Relaxed crystal structures

Ca2Ni7P4 (Pmn21), relaxed in r2SCAN:
{"group": "Pmn2_1", "cell": {"a": 3.664, "b": 9.116, "c": 10.292}, "sites": [["Ca", "2a", 0, 0.0611, 0], ["Ca", "2a", 0, 0.4381, 0.2153], ["Ni", "2a", 0, 0.0603, 0.6934], ["Ni", "2a", 0, 0.0942, 0.2993], ["Ni", "2a", 0, 0.3039, 0.7943], ["Ni", "2a", 0, 0.4151, 0.5201], ["Ni", "2a", 0, 0.6839, 0.4801], ["Ni", "2a", 0, 0.7286, 0.8863], ["Ni", "2a", 0, 0.7481, 0.1205], ["P", "2a", 0, 0.1808, 0.5024], ["P", "2a", 0, 0.4787, 0.9345], ["P", "2a", 0, 0.813, 0.6832], ["P", "2a", 0, 0.8427, 0.3103]]}

Pr2Ni7P4 (Pmn21), relaxed in r2SCAN:
{"group": "Pmn2_1", "cell": {"a": 3.724, "b": 9.247, "c": 10.65}, "sites": [["Pr", "2a", 0, 0.0731, 0], ["Pr", "2a", 0, 0.4279, 0.2036], ["Ni", "2a", 0, 0.0691, 0.6941], ["Ni", "2a", 0, 0.0872, 0.3084], ["Ni", "2a", 0, 0.3148, 0.7772], ["Ni", "2a", 0, 0.4116, 0.5145], ["Ni", "2a", 0, 0.6589, 0.4386], ["Ni", "2a", 0, 0.7293, 0.8903], ["Ni", "2a", 0, 0.7485, 0.115], ["P", "2a", 0, 0.179, 0.5045], ["P", "2a", 0, 0.4839, 0.9225], ["P", "2a", 0, 0.8295, 0.7034], ["P", "2a", 0, 0.8381, 0.2995]]}
